Relaxed structures: P4/mmm FePd(100) on P21/c Pt5Se4(001)

3 cells of FePd(100) on 1 of Pt5Se4(001), with [011] along [010]; the film is strained by +2.0% and −0.4% in the plane and −0.9% along its normal. The learned potential PET-MAD placed the film on the substrate, for up to three pairs of terminations. DFT then relaxed up to 6 Å on each side of the interface, with the rest of the substrate held and the rest of the film rigid, and the same atoms of each slab alone.

The interface (15 Fe, 15 Pd, 15 Pt and 12 Se atoms), relaxed in r2SCAN+rVV10:
57
Lattice="4.6365 0 0 0 6.6025 0 0 0 40.96" pbc="T T F"
Pt 0.763 4.37 6.643
Se 2.159 6.333 6.645
Se 3.998 2.389 6.741
Pt 0.773 1.091 8.29
Pt 3.806 5.492 8.325
Pt 2.365 3.248 8.362
Se 2.468 0.222 9.876
Se 0.612 4.181 9.877
Pt 3.884 2.177 10.201
Pt 1.563 5.485 11.888
Se 0.176 0.87 12.198
Se 2.943 3.504 12.265
Pt 1.541 2.211 13.805
Pt 0 4.396 13.783
Pt 3.096 6.58 13.76
Se 1.693 5.288 15.301
Se 4.46 1.319 15.367
Pt 3.074 3.307 15.678
Pt 0.745 6.57 17.343
Se 2.165 1.921 17.715
Se 4.042 4.563 17.691
Pt 0.77 3.272 19.247
Pt 2.334 5.44 19.155
Pt 3.863 1.031 19.257
Se 0.74 6.34 20.802
Se 2.419 2.452 21.061
Pt 3.884 4.424 21.123
Fe 0.109 2.292 22.538
Fe 2.993 6.582 22.491
Fe 1.543 4.447 22.588
Pd 0.716 0.064 23.754
Pd 2.386 2.205 23.761
Pd 3.862 4.447 23.832
Fe 3.061 0.024 25.097
Fe 0.038 2.249 25.094
Fe 1.548 4.435 25.121
Pd 0.767 0.038 26.447
Pd 2.333 2.227 26.444
Pd 3.869 4.434 26.475
Fe 3.096 0.032 27.792
Fe 0.005 2.233 27.792
Fe 1.551 4.434 27.792
Pd 0.778 0.032 29.13
Pd 2.324 2.233 29.13
Pd 3.869 4.434 29.13
Fe 3.096 0.032 30.468
Fe 0.005 2.233 30.468
Fe 1.551 4.434 30.468
Pd 0.778 0.032 31.807
Pd 2.324 2.233 31.807
Pd 3.869 4.434 31.807
Fe 3.096 0.032 33.145
Fe 0.005 2.233 33.145
Fe 1.551 4.434 33.145
Pd 0.778 0.032 34.483
Pd 2.324 2.233 34.483
Pd 3.869 4.434 34.483

The slab of P21/c Pt5Se4(001) alone (15 Pt and 12 Se atoms), relaxed in r2SCAN+rVV10:
27
Lattice="4.6365 0 0 0 6.6025 0 0 0 28" pbc="T T F"
Pt 0.763 4.37 6.858
Se 2.159 6.333 6.86
Se 3.998 2.389 6.956
Pt 0.773 1.091 8.505
Pt 3.806 5.492 8.54
Pt 2.365 3.248 8.578
Se 2.468 0.222 10.091
Se 0.612 4.181 10.091
Pt 3.884 2.177 10.416
Pt 1.563 5.485 12.103
Se 0.176 0.87 12.413
Se 2.943 3.504 12.48
Pt 1.541 2.211 14.02
Pt 0 4.396 13.998
Pt 3.096 6.58 13.975
Se 1.693 5.288 15.516
Se 4.46 1.319 15.582
Pt 3.074 3.307 15.893
Pt 0.746 0.02 17.576
Se 2.156 1.978 17.917
Se 4.019 4.619 17.905
Pt 2.291 5.524 19.417
Pt 3.861 1.101 19.48
Pt 0.817 3.306 19.453
Se 0.64 6.387 21.01
Se 2.477 2.473 21.131
Pt 3.891 4.414 21.172

The strained slab of P4/mmm FePd(100) alone (15 Fe and 15 Pd atoms), relaxed in r2SCAN+rVV10:
30
Lattice="4.6365 0 0 0 6.6025 0 0 0 25.6" pbc="T T F"
Fe 3.121 0.026 6.993
Fe 0.03 2.227 6.993
Fe 1.576 4.428 6.993
Pd 0.803 0.026 8.04
Pd 2.348 2.227 8.04
Pd 3.894 4.428 8.04
Fe 3.121 0.026 9.44
Fe 0.03 2.227 9.44
Fe 1.576 4.428 9.44
Pd 0.803 0.026 10.78
Pd 2.349 2.227 10.78
Pd 3.894 4.428 10.78
Fe 3.121 0.027 12.131
Fe 0.03 2.228 12.131
Fe 1.576 4.428 12.131
Pd 0.803 0.027 13.469
Pd 2.349 2.228 13.469
Pd 3.894 4.428 13.469
Fe 3.121 0.027 14.807
Fe 0.03 2.228 14.807
Fe 1.576 4.428 14.807
Pd 0.803 0.027 16.146
Pd 2.349 2.228 16.146
Pd 3.894 4.428 16.146
Fe 3.121 0.027 17.484
Fe 0.03 2.228 17.484
Fe 1.576 4.428 17.484
Pd 0.803 0.027 18.822
Pd 2.349 2.228 18.822
Pd 3.894 4.428 18.822

The interface (15 Fe, 15 Pd, 15 Pt and 12 Se atoms), relaxed in r2SCAN+rVV10:
57
Lattice="4.6365 0 0 0 6.6025 0 0 0 40.96" pbc="T T F"
Pt 0.763 4.37 6.501
Se 2.159 6.333 6.503
Se 3.998 2.389 6.599
Pt 0.773 1.091 8.149
Pt 2.365 3.248 8.221
Pt 3.806 5.492 8.184
Se 2.468 0.222 9.734
Se 0.612 4.181 9.735
Pt 3.884 2.177 10.059
Pt 1.563 5.485 11.746
Se 0.176 0.87 12.057
Se 2.943 3.504 12.123
Pt 0 4.396 13.641
Pt 3.096 6.58 13.618
Pt 1.541 2.211 13.664
Se 4.46 1.319 15.225
Se 1.693 5.288 15.159
Pt 3.074 3.307 15.536
Pt 0.755 6.601 17.189
Se 2.145 1.975 17.531
Se 4.039 4.597 17.549
Pt 2.328 5.497 19.029
Pt 3.858 1.089 19.054
Pt 0.809 3.313 19.098
Se 0.688 6.424 20.607
Se 2.474 2.471 20.821
Pt 3.913 4.454 20.912
Pd 3.144 0.12 22.438
Pd 0.15 2.26 22.452
Pd 1.612 4.515 22.468
Fe 0.843 0.071 23.809
Fe 2.424 2.311 23.802
Fe 3.937 4.497 23.754
Pd 3.171 0.089 25.106
Pd 0.082 2.294 25.112
Pd 1.626 4.492 25.121
Fe 0.849 0.091 26.458
Fe 2.404 2.292 26.458
Fe 3.943 4.491 26.453
Pd 3.171 0.091 27.78
Pd 0.08 2.292 27.78
Pd 1.625 4.493 27.78
Fe 0.853 0.091 29.118
Fe 2.398 2.292 29.118
Fe 3.944 4.493 29.118
Pd 3.171 0.091 30.457
Pd 0.08 2.292 30.457
Pd 1.625 4.493 30.457
Fe 0.853 0.091 31.795
Fe 2.398 2.292 31.795
Fe 3.944 4.493 31.795
Pd 3.171 0.091 33.133
Pd 0.08 2.292 33.133
Pd 1.625 4.493 33.133
Fe 0.853 0.091 34.472
Fe 2.398 2.292 34.472
Fe 3.944 4.493 34.472

The strained slab of P4/mmm FePd(100) alone (15 Fe and 15 Pd atoms), relaxed in r2SCAN+rVV10:
30
Lattice="4.6365 0 0 0 6.6025 0 0 0 25.6" pbc="T T F"
Pd 3.17 0.089 6.822
Pd 0.079 2.29 6.822
Pd 1.625 4.491 6.822
Fe 0.852 0.089 8.151
Fe 2.397 2.29 8.151
Fe 3.943 4.491 8.151
Pd 3.17 0.089 9.464
Pd 0.079 2.29 9.464
Pd 1.625 4.491 9.464
Fe 0.852 0.089 10.821
Fe 2.398 2.29 10.821
Fe 3.943 4.491 10.821
Pd 3.17 0.089 12.131
Pd 0.079 2.29 12.131
Pd 1.625 4.491 12.131
Fe 0.852 0.089 13.469
Fe 2.398 2.29 13.469
Fe 3.943 4.491 13.469
Pd 3.17 0.089 14.807
Pd 0.079 2.29 14.807
Pd 1.625 4.491 14.807
Fe 0.852 0.089 16.146
Fe 2.398 2.29 16.146
Fe 3.943 4.491 16.146
Pd 3.17 0.089 17.484
Pd 0.079 2.29 17.484
Pd 1.625 4.491 17.484
Fe 0.852 0.089 18.822
Fe 2.398 2.29 18.822
Fe 3.943 4.491 18.822
